Relaxed structures: P63/mmc WB2(0001) on F-43m CdTe(110)

15 cells of WB2(0001) on 4 of CdTe(110), with [11-20] along [1-10]; the film is strained by +2.4% and +0.3% in the plane and −0.6% along its normal. The learned potential PET-MAD placed the film on the substrate, for up to three pairs of terminations. DFT then relaxed up to 6 Å on each side of the interface, with the rest of the substrate held and the rest of the film rigid, and the same atoms of each slab alone.

The interface (120 B, 40 Cd, 40 Te and 60 W atoms), relaxed in r2SCAN+rVV10:
260
Lattice="-9.2304 0 0 -4.6152 -13.0538 0 0 0 50.4" pbc="T T F"
Te -9.233 -8.013 7.365
Te -4.618 -8.013 7.365
Te -9.233 -1.486 7.365
Te -4.618 -1.486 7.365
Cd -11.542 -9.321 8.171
Cd -6.927 -9.321 8.171
Cd -6.927 -2.794 8.171
Cd -2.311 -2.794 8.171
Cd -9.232 -6.595 9.785
Cd -4.616 -6.595 9.785
Cd -9.232 -0.068 9.785
Cd -4.616 -0.068 9.785
Te -11.541 -11.475 9.913
Te -6.926 -11.475 9.913
Te -6.926 -4.948 9.913
Te -2.31 -4.948 9.913
Cd -11.538 -9.79 12.175
Cd -6.923 -9.79 12.175
Te -9.23 -8.159 12.175
Te -4.615 -8.159 12.175
Cd -6.923 -3.264 12.175
Cd -2.308 -3.264 12.175
Te -9.23 -1.632 12.175
Te -4.615 -1.632 12.175
Te -11.538 -11.422 14.483
Te -6.923 -11.422 14.483
Cd -9.23 -6.527 14.483
Cd -4.615 -6.527 14.483
Te -6.923 -4.895 14.483
Te -2.308 -4.895 14.483
Cd -4.615 0 14.483
Cd 0 0 14.483
Cd -11.538 -9.79 16.791
Cd -6.923 -9.79 16.791
Te -9.23 -8.159 16.791
Te -4.615 -8.159 16.791
Cd -6.923 -3.264 16.791
Cd -2.308 -3.264 16.791
Te -9.23 -1.632 16.791
Te -4.615 -1.632 16.791
Te -11.538 -11.422 19.098
Te -6.923 -11.422 19.098
Cd -9.23 -6.527 19.098
Cd -4.615 -6.527 19.098
Te -6.923 -4.895 19.098
Te -2.308 -4.895 19.098
Cd -4.615 0 19.098
Cd 0 0 19.098
Cd -11.538 -9.79 21.406
Cd -6.923 -9.79 21.406
Te -9.23 -8.159 21.406
Te -4.615 -8.159 21.406
Cd -6.923 -3.264 21.406
Cd -2.308 -3.264 21.406
Te -9.23 -1.632 21.406
Te -4.615 -1.632 21.406
Te -11.538 -11.422 23.713
Te -6.923 -11.422 23.713
Cd -9.23 -6.527 23.713
Cd -4.615 -6.527 23.713
Te -6.923 -4.895 23.713
Te -2.308 -4.895 23.713
Cd -4.615 0 23.713
Cd 0 0 23.713
Cd -7.001 -3.059 25.844
Cd -6.71 -9.762 25.929
Cd -11.457 -9.694 25.94
Te -9.068 -8.204 25.985
Te -4.514 -8.039 25.991
Te -9.449 -1.678 25.973
Te -4.58 -1.635 26.022
Cd -2.423 -3.493 26.247
Cd -5.442 -7.116 28.486
Cd -8.844 -7.034 28.501
Cd -8.592 -0.771 28.474
Cd -5.668 -0.814 28.484
Te -2.553 -5.241 28.623
Te -7.154 -4.25 28.596
Te -5.962 -10.622 28.688
Te -11.531 -10.477 28.722
W -4.112 -11.499 30.693
W -10.106 -11.476 30.801
W -7.327 -11.502 30.816
W -8.739 -8.834 30.841
W -5.66 -8.782 30.792
W -11.785 -8.717 30.799
W -10.284 -6.238 30.794
W -7.171 -6.178 30.751
W -4.062 -6.232 30.799
W -8.758 -3.57 30.776
W -5.572 -3.599 30.782
W -2.562 -3.502 30.801
W -1.087 -1.058 30.845
W -7.156 -0.979 30.795
W -4.035 -1.048 30.863
B -11.792 -10.572 32.219
B -5.647 -10.587 32.234
B -7.172 -2.75 32.245
B -8.719 -10.565 32.329
B -10.245 -7.976 32.295
B -7.187 -7.969 32.262
B -4.113 -7.982 32.291
B -8.719 -5.359 32.253
B -5.632 -5.363 32.258
B -2.558 -5.359 32.28
B -4.097 -2.758 32.331
B -1.018 -2.747 32.319
B -5.632 -0.157 32.298
B -8.719 -0.145 32.266
B -2.554 -0.148 32.334
B -10.263 -11.445 32.94
B -4.105 -11.449 32.872
B -11.802 -8.841 32.92
B -8.713 -8.824 32.93
B -5.642 -8.84 32.91
B -10.246 -6.214 32.928
B -7.179 -6.214 32.897
B -4.102 -6.217 32.934
B -8.708 -3.611 32.91
B -5.64 -3.618 32.919
B -7.176 -1.005 32.922
B -1.012 -0.999 32.947
B -7.167 -11.444 32.954
B -2.556 -3.616 32.952
B -4.103 -1.015 32.974
W -11.801 -10.595 34.501
W -5.634 -10.6 34.514
W -10.258 -7.971 34.55
W -7.174 -7.967 34.541
W -4.101 -7.975 34.545
W -8.712 -5.363 34.521
W -5.643 -5.363 34.525
W -2.561 -5.357 34.525
W -7.176 -2.767 34.527
W -4.102 -2.767 34.545
W -1.02 -2.764 34.545
W -8.707 -0.136 34.536
W -5.645 -0.141 34.547
W -8.717 -10.595 34.558
W -2.561 -0.141 34.559
B -11.793 -12.332 36.106
B -8.716 -12.332 36.106
B -5.639 -12.332 36.106
B -10.255 -11.464 36.105
B -7.178 -11.464 36.105
B -4.101 -11.464 36.105
B -10.255 -9.722 36.106
B -7.178 -9.722 36.106
B -4.101 -9.722 36.106
B -11.793 -8.853 36.105
B -8.716 -8.853 36.105
B -5.639 -8.853 36.105
B -8.716 -7.111 36.106
B -5.639 -7.111 36.106
B -2.563 -7.111 36.106
B -10.255 -6.243 36.105
B -7.178 -6.243 36.105
B -4.101 -6.243 36.105
B -10.255 -4.5 36.106
B -7.178 -4.5 36.106
B -4.101 -4.5 36.106
B -8.716 -3.632 36.105
B -5.639 -3.632 36.105
B -2.563 -3.632 36.105
B -8.716 -1.889 36.106
B -5.639 -1.889 36.106
B -2.563 -1.889 36.106
B -7.178 -1.021 36.105
B -4.101 -1.021 36.105
B -1.024 -1.021 36.105
W -11.793 -10.591 37.678
W -8.716 -10.591 37.678
W -5.639 -10.591 37.678
W -10.255 -7.98 37.678
W -7.178 -7.98 37.678
W -4.101 -7.98 37.678
W -8.716 -5.37 37.678
W -5.639 -5.37 37.678
W -2.562 -5.37 37.678
W -7.178 -2.759 37.678
W -4.101 -2.759 37.678
W -1.024 -2.759 37.678
W -8.716 -0.148 37.678
W -5.639 -0.148 37.678
W -2.563 -0.148 37.678
B -10.255 -11.453 39.238
B -7.178 -11.453 39.238
B -4.101 -11.453 39.238
B -11.793 -8.842 39.238
B -8.716 -8.842 39.238
B -5.639 -8.842 39.238
B -10.255 -6.231 39.238
B -7.178 -6.231 39.238
B -4.101 -6.231 39.238
B -8.716 -3.62 39.238
B -5.639 -3.62 39.238
B -2.562 -3.62 39.238
B -7.178 -1.01 39.238
B -4.101 -1.01 39.238
B -1.024 -1.01 39.238
B -11.792 -10.591 39.888
B -8.715 -10.591 39.888
B -5.638 -10.591 39.888
B -10.253 -7.981 39.888
B -7.176 -7.981 39.888
B -4.1 -7.981 39.888
B -8.715 -5.37 39.888
B -5.638 -5.37 39.888
B -2.561 -5.37 39.888
B -7.177 -2.759 39.888
B -4.1 -2.759 39.888
B -1.023 -2.759 39.888
B -8.715 -0.148 39.888
B -5.638 -0.148 39.888
B -2.561 -0.148 39.888
W -10.252 -11.456 41.471
W -7.175 -11.456 41.471
W -4.098 -11.456 41.471
W -11.79 -8.845 41.471
W -8.714 -8.845 41.471
W -5.637 -8.845 41.471
W -10.252 -6.234 41.471
W -7.175 -6.234 41.471
W -4.098 -6.234 41.471
W -8.714 -3.623 41.471
W -5.637 -3.623 41.471
W -2.56 -3.623 41.471
W -7.175 -1.013 41.471
W -4.098 -1.013 41.471
W -1.022 -1.013 41.471
B -11.791 -12.321 43.017
B -8.714 -12.321 43.017
B -5.637 -12.321 43.017
B -11.792 -10.58 43.032
B -8.715 -10.58 43.032
B -5.638 -10.58 43.032
B -10.253 -9.71 43.017
B -7.176 -9.71 43.017
B -4.099 -9.71 43.017
B -10.253 -7.969 43.032
B -7.176 -7.969 43.032
B -4.1 -7.969 43.032
B -8.714 -7.099 43.017
B -5.637 -7.099 43.017
B -2.56 -7.099 43.017
B -8.715 -5.358 43.032
B -5.638 -5.358 43.032
B -2.561 -5.358 43.032
B -10.253 -4.489 43.017
B -7.176 -4.489 43.017
B -4.099 -4.489 43.017
B -7.176 -2.747 43.032
B -4.1 -2.747 43.032
B -1.023 -2.747 43.032
B -8.714 -1.878 43.017
B -5.637 -1.878 43.017
B -2.56 -1.878 43.017
B -8.715 -0.137 43.032
B -5.638 -0.137 43.032
B -2.561 -0.137 43.032

The strained slab of P63/mmc WB2(0001) alone (120 B and 60 W atoms), relaxed in r2SCAN+rVV10:
180
Lattice="-9.2304 0 0 -4.6152 -13.0538 0 0 0 25.6" pbc="T T F"
W -10.255 -11.438 6.676
W -7.179 -11.438 6.677
W -4.102 -11.438 6.677
W -11.794 -8.827 6.677
W -8.717 -8.827 6.677
W -5.64 -8.827 6.677
W -10.255 -6.216 6.677
W -7.179 -6.216 6.677
W -4.102 -6.216 6.677
W -8.717 -3.605 6.677
W -5.64 -3.606 6.677
W -2.564 -3.606 6.677
W -7.179 -0.995 6.677
W -4.102 -0.995 6.677
W -1.025 -0.995 6.677
B -11.794 -10.576 8.152
B -8.717 -10.576 8.152
B -5.64 -10.576 8.152
B -10.256 -7.965 8.152
B -7.179 -7.965 8.152
B -4.102 -7.965 8.152
B -8.717 -5.354 8.152
B -5.64 -5.354 8.152
B -2.563 -5.354 8.152
B -7.179 -2.743 8.152
B -4.102 -2.743 8.152
B -1.025 -2.743 8.152
B -8.717 -0.133 8.152
B -5.64 -0.133 8.152
B -2.563 -0.133 8.152
B -10.255 -11.442 8.792
B -7.179 -11.442 8.792
B -4.102 -11.442 8.792
B -11.794 -8.831 8.792
B -8.717 -8.831 8.792
B -5.64 -8.831 8.792
B -10.255 -6.22 8.792
B -7.179 -6.221 8.792
B -4.102 -6.221 8.792
B -8.717 -3.61 8.792
B -5.64 -3.61 8.792
B -2.563 -3.61 8.792
B -7.178 -0.999 8.792
B -4.102 -0.999 8.792
B -1.025 -0.999 8.792
W -11.795 -10.574 10.407
W -8.718 -10.574 10.407
W -5.641 -10.574 10.407
W -10.256 -7.963 10.407
W -7.179 -7.963 10.407
W -4.103 -7.963 10.407
W -8.718 -5.352 10.407
W -5.641 -5.352 10.407
W -2.564 -5.352 10.407
W -7.179 -2.742 10.407
W -4.103 -2.742 10.407
W -1.026 -2.742 10.407
W -8.718 -0.131 10.407
W -5.641 -0.131 10.407
W -2.564 -0.131 10.407
B -11.796 -12.319 11.975
B -8.719 -12.319 11.975
B -5.642 -12.319 11.975
B -10.257 -11.451 11.974
B -7.18 -11.451 11.974
B -4.103 -11.451 11.974
B -10.257 -9.709 11.975
B -7.18 -9.709 11.975
B -4.104 -9.709 11.975
B -11.796 -8.84 11.974
B -8.719 -8.84 11.974
B -5.642 -8.84 11.974
B -8.719 -7.098 11.975
B -5.642 -7.098 11.975
B -2.565 -7.098 11.975
B -10.257 -6.229 11.974
B -7.18 -6.229 11.974
B -4.104 -6.229 11.974
B -10.257 -4.487 11.975
B -7.18 -4.487 11.975
B -4.104 -4.487 11.975
B -8.719 -3.619 11.974
B -5.642 -3.619 11.974
B -2.565 -3.619 11.974
B -8.719 -1.876 11.975
B -5.642 -1.876 11.975
B -2.565 -1.876 11.975
B -7.18 -1.008 11.974
B -4.104 -1.008 11.974
B -1.027 -1.008 11.974
W -11.796 -10.578 13.547
W -8.719 -10.578 13.547
W -5.642 -10.578 13.547
W -10.257 -7.967 13.547
W -7.18 -7.967 13.547
W -4.103 -7.967 13.547
W -8.719 -5.356 13.547
W -5.642 -5.356 13.547
W -2.565 -5.356 13.547
W -7.18 -2.746 13.547
W -4.103 -2.746 13.547
W -1.027 -2.746 13.547
W -8.719 -0.135 13.547
W -5.642 -0.135 13.547
W -2.565 -0.135 13.547
B -10.257 -11.44 15.106
B -7.18 -11.44 15.106
B -4.103 -11.44 15.106
B -11.796 -8.829 15.106
B -8.719 -8.829 15.106
B -5.642 -8.829 15.106
B -10.257 -6.218 15.106
B -7.18 -6.218 15.106
B -4.104 -6.218 15.106
B -8.719 -3.607 15.106
B -5.642 -3.607 15.106
B -2.565 -3.607 15.106
B -7.18 -0.997 15.106
B -4.104 -0.997 15.106
B -1.027 -0.997 15.106
B -11.794 -10.578 15.756
B -8.717 -10.578 15.756
B -5.641 -10.578 15.756
B -10.256 -7.967 15.756
B -7.179 -7.967 15.756
B -4.102 -7.967 15.756
B -8.717 -5.357 15.756
B -5.641 -5.357 15.756
B -2.564 -5.357 15.756
B -7.179 -2.746 15.756
B -4.102 -2.746 15.756
B -1.025 -2.746 15.756
B -8.718 -0.135 15.756
B -5.641 -0.135 15.756
B -2.564 -0.135 15.756
W -10.255 -11.443 17.34
W -7.178 -11.443 17.34
W -4.101 -11.443 17.34
W -11.793 -8.832 17.34
W -8.716 -8.832 17.34
W -5.639 -8.832 17.34
W -10.255 -6.221 17.34
W -7.178 -6.221 17.34
W -4.101 -6.221 17.34
W -8.716 -3.61 17.34
W -5.639 -3.61 17.34
W -2.562 -3.61 17.34
W -7.178 -0.999 17.34
W -4.101 -0.999 17.34
W -1.024 -0.999 17.34
B -11.793 -12.308 18.885
B -8.716 -12.308 18.885
B -5.64 -12.308 18.885
B -11.794 -10.566 18.9
B -8.717 -10.566 18.9
B -5.641 -10.566 18.9
B -10.255 -9.697 18.885
B -7.178 -9.697 18.885
B -4.101 -9.697 18.885
B -10.256 -7.956 18.9
B -7.179 -7.956 18.9
B -4.102 -7.956 18.9
B -8.716 -7.086 18.885
B -5.64 -7.086 18.885
B -2.563 -7.086 18.885
B -8.717 -5.345 18.9
B -5.641 -5.345 18.9
B -2.564 -5.345 18.9
B -10.255 -4.475 18.885
B -7.178 -4.475 18.885
B -4.101 -4.475 18.885
B -7.179 -2.734 18.9
B -4.102 -2.734 18.9
B -1.025 -2.734 18.9
B -8.716 -1.865 18.885
B -5.64 -1.865 18.885
B -2.563 -1.865 18.885
B -8.717 -0.123 18.9
B -5.641 -0.123 18.9
B -2.564 -0.123 18.9
